Relaxed structures: Im-3m Nb(100) on P4/nmm SnO(001)

5 cells of Nb(100) on 4 of SnO(001), with [012] along [100]; the film is strained by +3.1% and +3.1% in the plane and −3.2% along its normal. The learned potential PET-MAD placed the film on the substrate, for up to three pairs of terminations. DFT then relaxed up to 6 Å on each side of the interface, with the rest of the substrate held and the rest of the film rigid, and the same atoms of each slab alone.

The interface (Nb35O40Sn40), relaxed in r2SCAN+rVV10:
115
Lattice="7.5945 0 0 0 7.5945 0 0 0 48" pbc="T T F"
Sn 3.792 1.901 7.234
Sn 7.59 1.901 7.234
Sn 3.792 5.698 7.234
Sn 7.59 5.698 7.234
O 3.792 0.004 8.396
O 7.589 0.004 8.396
O 1.893 1.902 8.397
O 5.69 1.902 8.397
O 3.792 3.801 8.396
O 7.589 3.801 8.396
O 1.893 5.699 8.397
O 5.69 5.699 8.397
Sn 1.894 0.003 9.549
Sn 5.692 0.003 9.549
Sn 1.894 3.801 9.549
Sn 5.692 3.801 9.549
Sn 0 1.899 12.14
Sn 3.797 1.899 12.14
Sn 0 5.696 12.14
Sn 3.797 5.696 12.14
O 0 0 13.292
O 3.797 0 13.292
O 1.899 1.899 13.292
O 5.696 1.899 13.292
O 0 3.797 13.292
O 3.797 3.797 13.292
O 1.899 5.696 13.292
O 5.696 5.696 13.292
Sn 1.899 0 14.444
Sn 5.696 0 14.444
Sn 1.899 3.797 14.444
Sn 5.696 3.797 14.444
Sn 0 1.899 16.911
Sn 3.797 1.899 16.911
Sn 0 5.696 16.911
Sn 3.797 5.696 16.911
O 0 0 18.062
O 3.797 0 18.062
O 1.899 1.899 18.062
O 5.696 1.899 18.062
O 0 3.797 18.062
O 3.797 3.797 18.062
O 1.899 5.696 18.062
O 5.696 5.696 18.062
Sn 1.899 0 19.214
Sn 5.696 0 19.214
Sn 1.899 3.797 19.214
Sn 5.696 3.797 19.214
Sn 0 1.899 21.681
Sn 3.797 1.899 21.681
Sn 0 5.696 21.681
Sn 3.797 5.696 21.681
O 0 0 22.833
O 3.797 0 22.833
O 1.899 1.899 22.833
O 5.696 1.899 22.833
O 0 3.797 22.833
O 3.797 3.797 22.833
O 1.899 5.696 22.833
O 5.696 5.696 22.833
Sn 1.899 0 23.985
Sn 5.696 0 23.985
Sn 1.899 3.797 23.985
Sn 5.696 3.797 23.985
Sn 7.581 5.692 26.445
Sn 3.786 1.884 26.533
Sn 7.579 1.883 26.48
Sn 3.784 5.695 26.482
O 7.528 3.789 27.587
O 1.885 5.634 27.598
O 5.684 5.742 27.594
O 0.044 7.584 27.602
O 5.69 1.81 27.677
O 1.879 1.969 27.659
O 3.86 3.796 27.667
O 3.704 7.581 27.673
Sn 5.769 0.008 28.807
Sn 1.809 3.768 28.778
Sn 5.669 3.871 28.782
Sn 1.904 7.503 28.804
Nb 6.683 3.742 31.401
Nb 1.818 4.815 31.39
Nb 5.634 6.481 31.388
Nb 0.772 7.562 31.389
Nb 3.697 1.805 31.54
Nb 6.031 1.142 32.874
Nb 1.428 2.538 32.874
Nb 4.418 4.136 32.869
Nb 3.029 7.122 32.877
Nb 7.527 5.642 33.096
Nb 0.689 0.363 34.529
Nb 3.722 1.824 34.485
Nb 6.759 3.302 34.514
Nb 2.264 4.868 34.511
Nb 5.201 6.393 34.526
Nb 6.001 1.066 36.087
Nb 1.444 2.585 36.087
Nb 4.482 4.104 36.087
Nb 7.52 5.623 36.087
Nb 2.963 7.141 36.087
Nb 0.687 0.308 37.696
Nb 3.725 1.827 37.696
Nb 6.762 3.346 37.696
Nb 2.206 4.865 37.696
Nb 5.243 6.384 37.696
Nb 6 1.065 39.33
Nb 1.443 2.584 39.33
Nb 4.481 4.103 39.33
Nb 7.519 5.621 39.33
Nb 2.962 7.14 39.33
Nb 0.682 0.3 40.717
Nb 3.72 1.819 40.717
Nb 6.758 3.338 40.717
Nb 2.201 4.857 40.717
Nb 5.239 6.376 40.717

The strained slab of Im-3m Nb(100) alone (Nb35), relaxed in r2SCAN+rVV10:
35
Lattice="7.5945 0 0 0 7.5945 0 0 0 22.4" pbc="T T F"
Nb 0.668 0.304 6.636
Nb 3.706 1.823 6.636
Nb 6.744 3.342 6.636
Nb 2.187 4.861 6.636
Nb 5.226 6.38 6.636
Nb 5.985 1.064 7.999
Nb 1.428 2.583 7.999
Nb 4.466 4.101 7.999
Nb 7.504 5.62 7.999
Nb 2.947 7.139 7.999
Nb 0.67 0.305 9.622
Nb 3.707 1.824 9.621
Nb 6.745 3.342 9.622
Nb 2.188 4.862 9.621
Nb 5.226 6.38 9.622
Nb 5.987 1.065 11.197
Nb 1.43 2.584 11.197
Nb 4.468 4.103 11.197
Nb 7.505 5.622 11.197
Nb 2.949 7.141 11.197
Nb 0.672 0.308 12.806
Nb 3.71 1.827 12.806
Nb 6.748 3.345 12.806
Nb 2.191 4.864 12.806
Nb 5.229 6.383 12.806
Nb 5.986 1.064 14.44
Nb 1.429 2.583 14.44
Nb 4.467 4.102 14.44
Nb 7.504 5.621 14.44
Nb 2.948 7.14 14.44
Nb 0.668 0.3 15.827
Nb 3.706 1.819 15.827
Nb 6.744 3.338 15.827
Nb 2.187 4.856 15.827
Nb 5.225 6.375 15.827
